Relaxed structures from a DFT study of an O vacancy near the interface of SiO2 on the polar faces of 4H-SiC

They can include metastable forms and reference structures, such as a clean host or a free molecule. Learned potentials proposed many of the starting structures, and made any amorphous part.

A periodic cell (C91H8O62Si120, charge +2), relaxed in r2SCAN:
281
Lattice="11.0972 0 0 -0.4268 11.089 0 -0.8096 0.6209 25.9901" pbc="T T T"
C 4.055 4.623 0.524
C 3.179 7.638 0.636
C 10.821 0.109 0.74
C 7.937 1.052 0.712
C 4.868 1.641 0.688
C 0.977 5.308 0.738
C 6.145 6.862 0.711
C 8.229 9.049 0.66
C 1.856 2.389 0.786
C 10 3.06 0.767
C 7.015 3.892 0.771
C 9.176 6.066 0.798
C 0.16 8.284 0.792
C 2.288 10.546 0.771
C 5.291 9.828 0.875
Si 2.749 5.845 1.196
Si 6.572 2.18 1.343
Si 3.584 2.906 1.293
Si 5.731 5.124 1.32
Si 7.849 7.328 1.343
Si 7.029 10.339 1.315
Si 1.42 0.668 1.394
Si 0.585 3.588 1.402
Si 8.722 4.32 1.388
Si -0.239 6.582 1.442
Si 4.882 8.082 1.386
Si 1.863 8.809 1.361
Si 9.954 9.499 1.364
Si 4 11.049 1.412
Si 9.607 1.375 1.485
C 2.744 5.846 3.132
C 6.577 2.148 3.226
C 3.598 2.902 3.19
C 5.717 5.11 3.203
C 7.867 7.322 3.222
C 4.868 8.067 3.242
C 1.891 8.8 3.233
C 9.98 9.521 3.243
C 7.027 10.316 3.21
C 1.447 0.666 3.261
C 9.586 1.39 3.317
C 0.6 3.615 3.269
C 8.722 4.356 3.256
C -0.234 6.572 3.287
C 4.01 11.037 3.266
Si 2.321 4.13 3.842
Si 4.439 6.335 3.848
Si 6.157 0.432 3.877
Si 3.161 1.18 3.881
Si 0.19 1.899 3.926
Si 8.283 2.634 3.891
Si 5.298 3.385 3.857
Si 10.427 4.846 3.901
Si 7.43 5.595 3.859
Si 1.482 7.069 3.863
Si 9.57 7.805 3.891
Si 6.587 8.57 3.853
Si 3.59 9.303 3.887
Si 0.599 10.023 3.885
Si 8.719 10.756 3.908
C 5.303 3.379 5.748
C 2.33 4.127 5.741
C 7.433 5.597 5.745
C 4.444 6.339 5.738
C 1.483 7.071 5.75
C 6.582 8.564 5.741
C 6.158 0.417 5.759
C 3.168 1.172 5.769
C 0.188 1.898 5.794
C 8.285 2.631 5.767
C 10.43 4.85 5.772
C 9.575 7.808 5.768
C 3.595 9.301 5.768
C 0.609 10.027 5.772
C 8.717 10.756 5.78
Si 1.466 0.668 6.412
Si 9.568 1.397 6.394
Si 6.577 2.137 6.387
Si 3.601 2.894 6.397
Si 0.626 3.63 6.39
Si 8.716 4.361 6.38
Si 5.722 5.109 6.371
Si 2.751 5.843 6.395
Si -0.228 6.578 6.38
Si 7.857 7.326 6.372
Si 4.876 8.064 6.383
Si 1.895 8.796 6.399
Si 10 9.531 6.407
Si 7.007 10.278 6.403
Si 4.025 11.025 6.401
C 5.721 5.11 8.249
C 7.856 7.332 8.243
C 1.469 0.67 8.295
C 9.569 1.392 8.261
C 6.575 2.127 8.264
C 3.606 2.887 8.289
C 0.635 3.629 8.263
C 8.722 4.358 8.253
C 2.751 5.842 8.286
C -0.221 6.582 8.251
C 4.881 8.063 8.271
C 1.898 8.796 8.283
C 10.003 9.535 8.285
C 7.008 10.279 8.289
C 4.027 11.021 8.29
Si 6.986 3.857 8.847
Si 9.156 6.114 8.836
Si 7.867 0.917 8.921
Si 4.876 1.653 8.943
Si 1.902 2.402 8.929
Si 10.031 3.107 8.857
Si 4.027 4.609 8.925
Si 1.045 5.348 8.919
Si 6.16 6.829 8.896
Si 3.182 7.565 8.923
Si 0.189 8.3 8.908
Si 8.289 9.045 8.911
Si 5.303 9.783 8.927
Si 2.323 10.523 8.919
Si -0.673 11.266 8.914
C 10.045 3.096 10.717
C 6.981 3.846 10.697
C 9.158 6.119 10.685
C 7.872 0.92 10.829
C 1.903 2.41 10.832
C 4.034 4.61 10.831
C 1.047 5.345 10.828
C 6.165 6.825 10.79
C 3.189 7.566 10.825
C 0.186 8.295 10.796
C 8.289 9.044 10.805
C 5.306 9.781 10.829
C 2.322 10.524 10.805
C -0.674 11.273 10.804
C 4.877 1.65 10.868
Si 8.728 4.354 11.113
Si 1.468 0.675 11.409
Si 5.768 5.09 11.399
Si -0.263 6.562 11.409
Si 7.878 7.298 11.401
Si 1.891 8.797 11.417
Si 10.006 9.541 11.404
Si 7.015 10.278 11.448
Si 9.58 1.425 11.453
Si 6.602 2.16 11.455
Si 3.598 2.9 11.499
Si 0.599 3.624 11.458
Si 2.762 5.844 11.465
Si 4.902 8.053 11.463
Si 4.019 10.998 11.475
C 8.737 4.339 12.838
C 1.474 0.677 13.268
C 5.815 5.073 13.284
C -0.288 6.536 13.316
C 7.899 7.27 13.303
C 1.877 8.793 13.29
C 10.01 9.557 13.276
C 7.017 10.279 13.342
C 9.578 1.453 13.43
C 6.619 2.169 13.392
C 0.564 3.629 13.412
C 2.784 5.856 13.378
C 4.924 8.044 13.401
C 4.02 10.979 13.397
C 3.584 2.916 13.461
Si 7.634 5.438 13.811
Si 8.353 2.877 13.887
Si 10.195 4.794 13.862
Si 4.558 6.291 13.937
Si 1.42 7.073 13.907
Si 9.593 7.816 13.869
Si 0.616 10.039 13.874
Si 8.727 10.781 13.935
Si 6.163 0.424 13.971
Si 3.165 1.146 13.953
Si 0.217 1.879 13.973
Si 5.348 3.403 13.964
Si 2.251 4.185 14.041
Si 6.658 8.525 13.971
Si 3.566 9.211 13.996
C 8.72 4.405 15.161
H 1.258 7.161 15.355
O 9.529 7.962 15.506
O 0.671 10.207 15.523
O 6.026 0.436 15.601
O 2.961 1.035 15.593
O 0.412 1.669 15.644
O 5.516 3.589 15.605
O 4.81 6.14 15.577
O 6.975 8.577 15.613
O 3.379 8.92 15.611
O 8.725 10.541 15.578
O 2.014 4.439 15.672
Si 8.472 9.028 16.135
Si 1.521 0.553 16.171
H 8.703 4.463 16.247
Si 5.206 4.879 16.529
H 10.474 1.777 16.999
Si 3.132 8.202 17.038
Si 2.438 5.104 17.086
O 2.488 6.715 17.077
Si 6.192 0.725 17.157
O 7.387 1.82 17.327
O 3.908 4.528 17.436
O 6.293 5.21 17.684
O 8.717 9.001 17.718
O 1.58 0.428 17.78
O 4.572 8.161 17.761
O 4.876 1.37 17.864
O 10.028 1.626 17.857
O 2.132 9.094 17.937
O 6.115 10.404 17.892
Si 8.615 2.249 18.241
O 1.546 4.586 18.344
O 8.749 3.833 18.517
Si 5.567 9.063 18.629
O 8.946 6.533 18.706
Si 1.459 10.272 18.771
Si 8.351 8.023 18.936
O 6.751 8.066 19.09
Si 4.581 2.148 19.257
Si 5.884 4.97 19.271
O 3.028 2.586 19.357
O 0.065 9.793 19.435
O 5.555 3.397 19.489
Si 8.692 5.138 19.482
O 8.335 1.481 19.713
Si 1.959 3.737 19.66
H 4.812 5.841 19.742
O 4.802 9.548 19.962
O 2.398 10.681 20.028
O 0.564 3.077 20.213
O 7.23 5.225 20.151
O 8.98 8.631 20.302
O 4.913 1.091 20.452
O 9.81 4.964 20.647
Si 3.9 10.688 20.618
Si -0.882 9.561 20.69
Si 9.415 1.307 20.821
O 2.507 4.681 20.895
O 9.631 11.037 21.18
Si -0.412 3.793 21.299
O 9.703 2.549 21.727
O 1.191 6.773 21.781
O -0.144 9.016 21.997
Si 1.769 5.317 22.191
O 3.931 10.329 22.195
O 0.483 4.345 22.518
Si 0.283 7.676 22.764
O 10.07 6.834 23.224
O 2.587 5.551 23.556
Si 4.341 10.767 23.652
O 4.763 1.237 23.957
O 1.226 8.146 24.011
O 8.922 4.456 24.059
O 4.145 3.665 24.223
O 5.831 10.441 24.169
O 8.488 10.525 24.244
O 9.811 2.035 24.298
O 5.066 6 24.32
O 6.721 8.193 24.282
O 4.026 8.305 24.266
O 2.675 10.289 24.416
O -0.048 11.066 24.353
O 2.352 1.716 24.453
Si 9.648 5.884 24.473
Si 3.706 5.146 24.658
Si 3.869 2.231 24.845
Si 2.525 8.595 24.827
Si 7.173 9.703 24.793
Si 5.366 7.492 24.852
Si 9.577 11.613 24.874
Si 8.819 3.124 25.029
Si 1.417 11.367 24.961
O 7.452 2.127 25.285
O -0.031 5.71 25.284
O 8.571 6.732 25.34
H 0.965 3.044 25.685
H 6.246 4.5 25.667
H -0.661 8.847 25.688
H 4.493 10.451 25.789

A periodic cell (C91H8O62Si120, charge +2), relaxed in r2SCAN:
281
Lattice="11.0972 0 0 -0.4268 11.089 0 -0.8096 0.6209 25.9901" pbc="T T T"
C 4.083 4.638 0.476
C 4.98 1.635 0.602
C 3.192 7.629 0.599
C 10.886 0.116 0.745
C 7.993 1.05 0.715
C 1.915 2.387 0.729
C 0.983 5.3 0.692
C 6.183 6.867 0.672
C 8.304 9.039 0.671
C 5.338 9.818 0.738
C 2.354 10.571 0.723
C 10.037 3.054 0.768
C 7.055 3.895 0.758
C 9.207 6.069 0.785
C 0.212 8.295 0.78
Si 2.776 5.863 1.142
Si 3.659 2.9 1.192
Si 7.057 10.33 1.242
Si 6.617 2.182 1.332
Si 5.755 5.138 1.268
Si 7.868 7.342 1.329
Si 4.899 8.092 1.299
Si 1.925 8.832 1.314
Si 4.067 11.052 1.324
Si 1.491 0.666 1.354
Si 0.626 3.579 1.363
Si 8.756 4.32 1.375
Si -0.204 6.605 1.42
Si 10.006 9.511 1.355
Si 9.663 1.369 1.479
C 3.644 2.898 3.134
C 2.768 5.845 3.102
C 1.493 0.672 3.239
C 6.617 2.154 3.219
C 0.64 3.611 3.242
C 8.755 4.359 3.247
C 5.747 5.115 3.174
C 7.896 7.323 3.212
C 4.898 8.077 3.189
C 1.926 8.811 3.208
C 10.022 9.524 3.24
C 7.056 10.315 3.168
C 4.061 11.038 3.212
C 9.624 1.39 3.315
C -0.202 6.574 3.268
Si 6.188 0.433 3.844
Si 3.207 1.182 3.835
Si 5.326 3.392 3.824
Si 2.361 4.128 3.8
Si 7.453 5.599 3.838
Si 4.465 6.347 3.803
Si 1.518 7.081 3.834
Si 6.606 8.578 3.818
Si 3.625 9.314 3.844
Si 0.232 1.898 3.905
Si 8.317 2.636 3.877
Si 10.463 4.847 3.876
Si 9.597 7.813 3.875
Si 0.639 10.033 3.863
Si 8.744 10.756 3.883
C 6.185 0.417 5.74
C 3.201 1.173 5.743
C 5.328 3.382 5.728
C 2.36 4.126 5.718
C 7.456 5.598 5.732
C 4.467 6.346 5.71
C 1.508 7.076 5.732
C 6.604 8.567 5.72
C 3.623 9.306 5.742
C 0.217 1.898 5.782
C 8.312 2.632 5.758
C 10.459 4.851 5.756
C 9.599 7.809 5.757
C 0.637 10.031 5.76
C 8.739 10.755 5.766
Si 1.499 0.668 6.394
Si 9.595 1.396 6.379
Si 6.601 2.137 6.37
Si 3.628 2.891 6.377
Si 0.655 3.628 6.373
Si 8.743 4.361 6.364
Si 5.744 5.111 6.351
Si 2.778 5.843 6.371
Si -0.2 6.578 6.364
Si 7.879 7.327 6.355
Si 4.899 8.067 6.361
Si 1.924 8.799 6.38
Si 10.027 9.532 6.391
Si 7.03 10.278 6.388
Si 4.053 11.026 6.381
C 8.738 4.36 8.243
C 5.733 5.115 8.236
C -0.204 6.585 8.241
C 7.869 7.336 8.232
C 1.488 0.673 8.286
C 9.585 1.394 8.254
C 6.588 2.129 8.254
C 3.621 2.888 8.278
C 0.652 3.631 8.255
C 2.767 5.845 8.272
C 4.894 8.067 8.258
C 1.915 8.8 8.273
C 10.019 9.539 8.276
C 7.021 10.282 8.281
C 4.043 11.023 8.28
Si 7 3.858 8.839
Si 9.172 6.115 8.828
Si 7.883 0.917 8.92
Si 4.891 1.651 8.943
Si 1.92 2.4 8.928
Si 10.048 3.107 8.856
Si 4.042 4.608 8.919
Si 1.063 5.347 8.914
Si 6.172 6.832 8.891
Si 3.198 7.566 8.918
Si 0.208 8.302 8.904
Si 8.306 9.047 8.906
Si 5.317 9.784 8.925
Si 2.341 10.523 8.919
Si -0.653 11.267 8.912
C 10.052 3.095 10.719
C 6.982 3.851 10.689
C 9.162 6.123 10.676
C 7.878 0.925 10.829
C 1.908 2.412 10.833
C 4.038 4.612 10.826
C 1.052 5.344 10.822
C 6.165 6.833 10.787
C 3.193 7.57 10.823
C 0.193 8.298 10.793
C 8.295 9.048 10.8
C 5.309 9.786 10.829
C 2.327 10.527 10.806
C -0.668 11.278 10.802
C 4.879 1.652 10.872
Si 8.723 4.364 11.116
Si 1.468 0.681 11.428
Si 5.766 5.099 11.406
Si -0.262 6.565 11.413
Si 7.876 7.305 11.403
Si 1.892 8.805 11.436
Si 10.009 9.548 11.414
Si 9.582 1.429 11.476
Si 6.601 2.17 11.469
Si 3.597 2.907 11.519
Si 0.6 3.626 11.477
Si 2.76 5.848 11.47
Si 4.896 8.066 11.482
Si 7.016 10.285 11.458
Si 4.016 11.002 11.499
C 8.74 4.331 12.84
C 1.47 0.678 13.281
C 5.814 5.079 13.282
C -0.29 6.531 13.31
C 7.898 7.267 13.294
C 1.872 8.796 13.305
C 10.012 9.557 13.279
C 7.015 10.278 13.343
C 9.578 1.448 13.446
C 6.614 2.177 13.396
C 0.559 3.622 13.421
C 2.778 5.857 13.369
C 4.912 8.054 13.421
C 4.011 10.978 13.416
C 3.577 2.921 13.477
Si 7.63 5.438 13.824
Si 8.346 2.88 13.909
Si 10.188 4.794 13.878
Si 4.544 6.299 13.948
Si 1.413 7.075 13.918
Si 9.589 7.816 13.871
Si 0.609 10.047 13.913
Si 6.158 0.43 13.991
Si 3.152 1.149 13.992
Si 0.215 1.873 14.032
Si 5.339 3.416 13.992
Si 6.654 8.526 13.988
Si 8.72 10.774 13.962
Si 2.233 4.2 14.071
Si 3.542 9.215 14.07
C 8.708 4.409 15.17
H 1.25 7.147 15.362
O 9.53 7.943 15.497
O 6.039 0.447 15.598
O 2.937 1.028 15.617
O 5.498 3.631 15.617
O 4.769 6.16 15.57
O 6.98 8.555 15.613
O 0.659 10.214 15.553
O 8.725 10.509 15.588
O 0.407 1.655 15.685
O 1.949 4.491 15.673
O 3.292 8.934 15.677
Si 8.476 8.998 16.165
Si 1.513 0.545 16.26
H 8.684 4.446 16.256
Si 5.149 4.914 16.554
Si 2.345 5.128 17.13
O 2.384 6.745 17.119
Si 6.168 0.732 17.176
Si 3.031 8.24 17.152
H 10.336 1.68 17.34
O 7.391 1.763 17.378
O 3.83 4.56 17.414
O 6.229 5.289 17.686
O 8.738 8.926 17.727
O 4.819 1.436 17.752
O 4.504 8.143 17.794
O 6.03 10.375 17.858
O 1.192 11.503 17.857
O 2.053 9.111 18.107
O 9.899 1.416 18.157
O 1.441 4.558 18.342
Si 8.491 2.106 18.515
O 8.655 3.727 18.595
Si 5.539 9.039 18.642
O 8.9 6.443 18.737
Si 8.359 7.958 18.967
Si 1.44 10.333 18.994
Si 4.487 2.212 19.146
O 6.747 8.052 19.06
O 2.918 2.575 19.284
Si 5.817 5.043 19.281
O 5.41 3.487 19.408
Si 8.633 5.05 19.539
Si 1.804 3.671 19.671
H 4.763 5.94 19.741
O 0.01 10.074 19.697
O 7.943 1.438 19.898
O 4.795 9.536 19.968
O 0.445 2.977 20.224
O 7.154 5.222 20.177
O 2.478 10.664 20.22
O 4.927 1.171 20.295
O 9.029 8.565 20.292
O 9.719 4.843 20.71
Si 4.051 10.763 20.68
Si 10.021 9.713 20.844
O 2.372 4.614 20.892
Si -0.603 3.56 21.335
Si 8.471 1.126 21.404
O 9.097 10.95 21.363
O 9.413 2.437 21.763
O 1.022 6.683 21.758
O -0.26 9.05 22.088
Si 1.596 5.219 22.183
O 4.653 10.686 22.193
O 0.347 4.197 22.524
Si 0.18 7.654 22.739
Si 5.806 11.609 22.924
O 9.945 6.819 23.191
O 2.505 5.477 23.509
O 5.345 1.619 23.736
O 1.139 7.919 24.033
O 8.825 4.469 24.094
O 4.174 3.715 24.2
O 3.948 8.186 24.244
O 6.329 10.75 24.201
O 2.728 1.574 24.316
O 9.761 2.028 24.311
O 5.095 6.005 24.282
O 6.688 8.282 24.262
O 2.409 10.111 24.299
O 8.82 10.329 24.343
O 0.058 11.311 24.298
Si 9.585 5.886 24.439
Si 3.696 5.179 24.564
Si 4.183 2.204 24.674
Si 2.449 8.559 24.727
Si 5.337 7.528 24.784
Si 7.375 9.692 24.791
Si 1.559 11.341 24.859
Si 9.685 11.63 24.865
Si 8.811 3.13 25.031
O 7.45 2.167 25.325
O -0.101 5.694 25.273
O 8.555 6.774 25.347
H 1.017 3.017 25.623
H 4.504 10.453 25.631
H 6.276 4.5 25.653
H -0.622 8.865 25.675

A periodic cell (C91H8O62Si120, charge +1, net moment 1 μB), relaxed in r2SCAN:
281
Lattice="11.0972 0 0 -0.4268 11.089 0 -0.8096 0.6209 25.9901" pbc="T T T"
C 4.054 4.62 0.53
C 3.179 7.635 0.64
C 10.821 0.104 0.739
C 7.936 1.048 0.714
C 4.867 1.638 0.693
C 0.974 5.303 0.74
C 6.143 6.858 0.715
C 8.225 9.043 0.666
C 1.855 2.386 0.788
C 9.996 3.055 0.77
C 7.014 3.888 0.775
C 9.176 6.063 0.8
C 0.159 8.281 0.795
C 2.288 10.542 0.772
C 5.289 9.824 0.879
Si 2.748 5.843 1.194
Si 6.572 2.176 1.343
Si 3.583 2.904 1.293
Si 5.728 5.121 1.32
Si 7.848 7.324 1.344
Si 7.028 10.335 1.314
Si 1.417 0.663 1.391
Si 0.581 3.584 1.4
Si 8.723 4.316 1.387
Si -0.24 6.579 1.441
Si 4.88 8.079 1.386
Si 1.863 8.806 1.36
Si 9.952 9.497 1.36
Si 3.998 11.045 1.413
Si 9.608 1.37 1.483
C 2.744 5.844 3.134
C 6.576 2.147 3.229
C 3.598 2.9 3.193
C 5.717 5.108 3.206
C 7.866 7.32 3.225
C 4.867 8.065 3.245
C 1.89 8.799 3.235
C 9.979 9.519 3.244
C 7.026 10.315 3.212
C 1.447 0.664 3.262
C 9.586 1.388 3.318
C 0.599 3.612 3.27
C 8.721 4.355 3.257
C -0.234 6.57 3.289
C 4.009 11.035 3.268
Si 2.32 4.129 3.842
Si 4.438 6.334 3.848
Si 6.156 0.43 3.877
Si 3.16 1.178 3.881
Si 0.19 1.897 3.925
Si 8.283 2.632 3.89
Si 5.297 3.383 3.858
Si 10.427 4.844 3.9
Si 7.429 5.594 3.859
Si 1.482 7.067 3.863
Si 9.57 7.804 3.89
Si 6.587 8.569 3.853
Si 3.59 9.302 3.887
Si 0.598 10.022 3.883
Si 8.719 10.754 3.907
C 5.303 3.379 5.749
C 2.33 4.127 5.742
C 7.433 5.597 5.746
C 4.444 6.34 5.74
C 6.582 8.564 5.743
C 6.159 0.417 5.76
C 3.169 1.172 5.77
C 0.188 1.897 5.795
C 8.285 2.631 5.767
C 10.43 4.85 5.772
C 1.483 7.072 5.751
C 9.575 7.808 5.768
C 3.596 9.301 5.769
C 0.609 10.027 5.773
C 8.717 10.756 5.781
Si 1.467 0.668 6.412
Si 9.568 1.397 6.394
Si 6.577 2.137 6.388
Si 3.602 2.894 6.397
Si 0.626 3.63 6.39
Si 8.717 4.361 6.38
Si 5.722 5.109 6.372
Si 2.752 5.844 6.396
Si -0.228 6.578 6.379
Si 7.857 7.326 6.372
Si 4.876 8.065 6.384
Si 1.895 8.796 6.399
Si 10 9.531 6.407
Si 7.008 10.278 6.404
Si 4.026 11.026 6.402
C 5.721 5.112 8.25
C 7.857 7.333 8.243
C 1.47 0.671 8.294
C 9.569 1.394 8.26
C 6.576 2.128 8.264
C 3.607 2.889 8.289
C 0.636 3.631 8.262
C 8.723 4.359 8.252
C 2.753 5.844 8.285
C -0.22 6.584 8.25
C 4.881 8.065 8.272
C 1.899 8.798 8.283
C 10.003 9.536 8.285
C 7.008 10.281 8.289
C 4.029 11.023 8.29
Si 6.987 3.859 8.847
Si 9.156 6.116 8.837
Si 7.868 0.919 8.923
Si 4.877 1.655 8.945
Si 1.903 2.404 8.929
Si 10.032 3.109 8.858
Si 4.028 4.611 8.927
Si 1.047 5.351 8.919
Si 6.16 6.832 8.898
Si 3.183 7.568 8.925
Si 0.19 8.303 8.909
Si 8.289 9.047 8.913
Si 5.304 9.786 8.93
Si 2.325 10.524 8.92
Si -0.672 11.268 8.914
C 10.047 3.098 10.715
C 6.983 3.849 10.695
C 9.159 6.122 10.683
C 7.874 0.923 10.829
C 1.905 2.414 10.829
C 4.035 4.613 10.83
C 1.05 5.35 10.824
C 6.165 6.83 10.79
C 3.191 7.57 10.826
C 0.189 8.299 10.796
C 8.29 9.047 10.805
C 5.308 9.786 10.83
C 2.326 10.526 10.802
C -0.672 11.276 10.801
C 4.878 1.654 10.868
Si 8.729 4.357 11.113
Si 1.472 0.678 11.405
Si 5.77 5.093 11.399
Si -0.261 6.566 11.409
Si 7.879 7.301 11.402
Si 1.893 8.802 11.422
Si 10.008 9.545 11.405
Si 9.582 1.427 11.457
Si 6.604 2.163 11.459
Si 3.598 2.903 11.504
Si 0.602 3.63 11.456
Si 2.764 5.849 11.467
Si 4.902 8.06 11.469
Si 7.016 10.282 11.454
Si 4.021 11.003 11.48
C 8.739 4.342 12.836
C 1.48 0.68 13.256
C 5.818 5.078 13.276
C -0.286 6.54 13.31
C 7.9 7.273 13.299
C 1.879 8.801 13.293
C 10.012 9.561 13.272
C 7.018 10.284 13.346
C 9.583 1.455 13.43
C 6.622 2.173 13.391
C 0.568 3.638 13.4
C 2.787 5.864 13.377
C 4.924 8.054 13.405
C 4.022 10.986 13.396
C 3.584 2.921 13.463
Si 7.637 5.44 13.812
Si 8.357 2.881 13.892
Si 10.197 4.798 13.86
Si 4.565 6.299 13.937
Si 1.42 7.08 13.907
Si 9.595 7.82 13.867
Si 0.615 10.05 13.877
Si 8.729 10.781 13.944
Si 6.164 0.431 13.984
Si 3.165 1.148 13.962
Si 0.229 1.886 13.957
Si 5.351 3.408 13.964
Si 2.251 4.194 14.044
Si 6.662 8.529 13.979
Si 3.565 9.225 14.01
C 8.724 4.409 15.161
H 1.245 7.17 15.352
O 9.534 7.958 15.5
O 0.653 10.229 15.519
O 6.018 0.446 15.605
O 2.959 1.025 15.596
O 0.451 1.704 15.609
O 5.528 3.601 15.595
O 4.844 6.157 15.565
O 6.982 8.568 15.614
O 3.371 8.968 15.626
O 8.728 10.526 15.579
O 2.005 4.463 15.667
Si 1.511 0.567 16.189
H 8.708 4.459 16.247
Si 8.479 9.017 16.152
Si 5.226 4.893 16.523
H 10.38 1.9 16.819
O 2.516 6.75 17.023
Si 2.454 5.144 17.073
Si 3.106 8.255 17.062
Si 6.195 0.73 17.173
O 7.338 1.854 17.345
O 3.917 4.546 17.402
O 9.965 1.629 17.651
O 6.307 5.227 17.672
O 8.736 8.96 17.727
O 1.559 0.429 17.79
O 4.536 8.219 17.799
O 4.851 1.321 17.881
O 2.044 9.09 17.944
O 6.145 10.394 17.864
Si 8.613 2.208 18.263
O 1.587 4.684 18.354
O 8.753 3.812 18.497
Si 5.594 9.082 18.641
O 8.93 6.462 18.652
Si 1.391 10.278 18.81
Si 8.37 7.954 18.935
O 6.762 8.056 19.075
Si 4.575 2.156 19.25
O 3.039 2.646 19.317
Si 5.904 4.965 19.26
O 5.57 3.391 19.444
Si 8.705 5.087 19.485
O 0.007 9.854 19.516
O 8.42 1.442 19.691
Si 1.997 3.812 19.661
H 4.82 5.826 19.721
O 4.856 9.597 19.979
O 2.405 10.653 20.02
O 7.234 5.22 20.149
O 0.614 3.184 20.183
O 9.048 8.451 20.308
O 4.862 1.127 20.478
Si 9.773 1.214 20.581
Si 3.901 10.704 20.613
O 9.788 4.929 20.679
Si -0.977 9.556 20.76
O 2.57 4.718 20.919
Si -0.426 3.728 21.304
O 9.314 10.85 21.311
O 9.788 2.438 21.689
O 1.197 6.769 21.793
O -0.139 9.013 22.025
Si 1.76 5.304 22.194
O 3.925 10.33 22.194
O 0.486 4.33 22.515
Si 0.28 7.671 22.762
O 10.071 6.826 23.232
O 2.572 5.546 23.575
Si 4.349 10.773 23.64
O 4.77 1.236 23.966
O 1.219 8.126 24.031
O 8.901 4.46 24.074
O 4.148 3.663 24.233
O 5.821 10.427 24.185
O 9.823 2.043 24.319
O 5.067 5.99 24.331
O 6.72 8.184 24.29
O 4.021 8.288 24.271
O 8.49 10.513 24.271
O 2.677 10.282 24.419
O -0.045 11.059 24.359
O 2.355 1.711 24.46
Si 9.647 5.878 24.471
Si 3.699 5.143 24.656
Si 3.869 2.228 24.847
Si 2.52 8.588 24.824
Si 7.173 9.696 24.792
Si 5.363 7.485 24.852
Si 9.576 11.613 24.858
Si 8.814 3.119 25.023
Si 1.419 11.359 24.957
O 7.446 2.123 25.29
O -0.036 5.69 25.292
O 8.582 6.74 25.347
H 0.963 3.041 25.687
H 6.244 4.496 25.671
H -0.66 8.845 25.69
H 4.489 10.447 25.794
